Relaxed point defects in Sc2Cu2O5 (Pna21)

Each is one defect in a periodic cell, named by the atoms that it adds and removes. Nearby atoms may have rearranged, and its site needn't be the most stable one. Unless it was free, the lattice is the bulk crystal's, which may come from another functional.

One O vacancy (Cu24O59Sc24, net moment 2 μB), relaxed in r2SCAN:
107
Lattice="0 -9.6508 0 -10.4386 0 0 -10.4386 -9.6508 -12.0156" pbc="T T T"
Sc -13.457 -18.388 -12.003
Sc -18.672 -15.394 -11.995
Sc -13.473 -15.21 -12.009
Sc -18.681 -12.169 -12.012
O -12.381 -16.79 -11.274
O -17.612 -17.078 -11.182
O -17.548 -13.787 -11.246
O -12.346 -13.559 -11.243
O -17.586 -10.528 -11.229
O -12.335 -10.347 -11.244
Cu -10.37 -17.153 -10.666
Cu -15.787 -16.631 -10.668
Cu -10.553 -13.963 -10.711
Cu -15.751 -13.382 -10.695
Cu -10.519 -10.68 -10.699
Cu -15.766 -10.166 -10.698
O -14.355 -15.431 -10.041
O -9.139 -15.09 -10.039
O -14.357 -12.196 -10.039
O -9.137 -11.888 -10.04
O -14.357 -9.004 -10.039
Cu -18.328 -17.183 -9.408
Cu -12.91 -16.607 -9.41
Cu -18.147 -13.986 -9.367
Cu -12.948 -13.357 -9.384
Cu -18.18 -10.703 -9.382
Cu -12.933 -10.142 -9.381
O -11.113 -10.507 -8.857
O -11.089 -7.411 -8.892
O -11.152 -13.766 -8.837
O -16.355 -13.576 -8.839
O -16.367 -10.364 -8.838
O -16.318 -7.155 -8.808
Sc -10.031 -15.389 -8.078
Sc -15.231 -15.211 -8.069
Sc -10.021 -12.165 -8.062
Sc -15.236 -11.973 -8.052
Sc -15.245 -8.739 -8.069
Sc -10.075 -8.937 -7.923
O -8.671 -13.781 -7.661
O -13.866 -13.563 -7.668
O -8.661 -10.541 -7.68
O -13.863 -10.36 -7.667
O -8.69 -7.381 -7.687
O -13.821 -7.138 -7.676
O -6.055 -12.148 -6.403
O -11.271 -11.964 -6.415
O -6.052 -8.93 -6.403
O -11.294 -8.764 -6.354
O -6.053 -5.702 -6.405
O -11.268 -5.569 -6.415
Sc -7.422 -13.783 -6.008
Sc -12.62 -13.566 -6.03
Sc -7.406 -10.564 -6.021
Sc -12.67 -10.356 -5.992
Sc -7.402 -7.345 -6.049
Sc -12.658 -7.116 -5.988
O -8.561 -8.973 -5.255
O -8.551 -12.186 -5.237
O -13.768 -11.951 -5.228
O -13.775 -8.714 -5.226
O -8.545 -5.774 -5.241
O -13.766 -5.487 -5.232
Cu -5.123 -12.387 -4.692
Cu -10.339 -11.75 -4.692
Cu -5.125 -9.153 -4.694
Cu -10.337 -8.527 -4.657
Cu -5.124 -5.92 -4.695
Cu -10.335 -5.344 -4.693
O -6.518 -7.114 -4.051
O -11.746 -10.589 -4.022
O -6.524 -10.336 -4.046
O -11.739 -7.361 -4.003
O -11.727 -4.152 -4.04
O -6.532 -3.897 -4.024
Cu -13.151 -11.761 -3.368
Cu -7.936 -9.176 -3.403
Cu -13.15 -8.526 -3.368
Cu -7.938 -5.979 -3.373
Cu -13.149 -5.294 -3.371
Cu -7.938 -2.732 -3.371
O -4.499 -8.969 -2.841
O -9.714 -8.739 -2.81
O -4.505 -5.731 -2.836
O -9.726 -5.541 -2.829
O -4.508 -2.543 -2.835
O -9.725 -2.298 -2.829
Sc -5.606 -10.578 -2.063
Sc -5.606 -7.339 -2.072
Sc -10.846 -3.926 -2.052
Sc -10.866 -10.355 -2.039
Sc -10.865 -7.138 -2.004
Sc -5.649 -4.135 -2.028
O -6.977 -8.958 -1.705
O -1.78 -8.746 -1.661
O -1.778 -5.516 -1.66
O -7 -2.513 -1.652
O -1.776 -2.312 -1.658
O -7 -5.769 -1.648
O -9.574 -7.34 -0.376
O -4.441 -7.184 -0.387
O -9.596 -4.091 -0.402
O -4.4 -3.955 -0.396
O -9.604 -0.848 -0.383
O -4.405 -0.753 -0.397
Sc -8.194 -8.938 -0.13
Sc -3.031 -2.322 -0.005
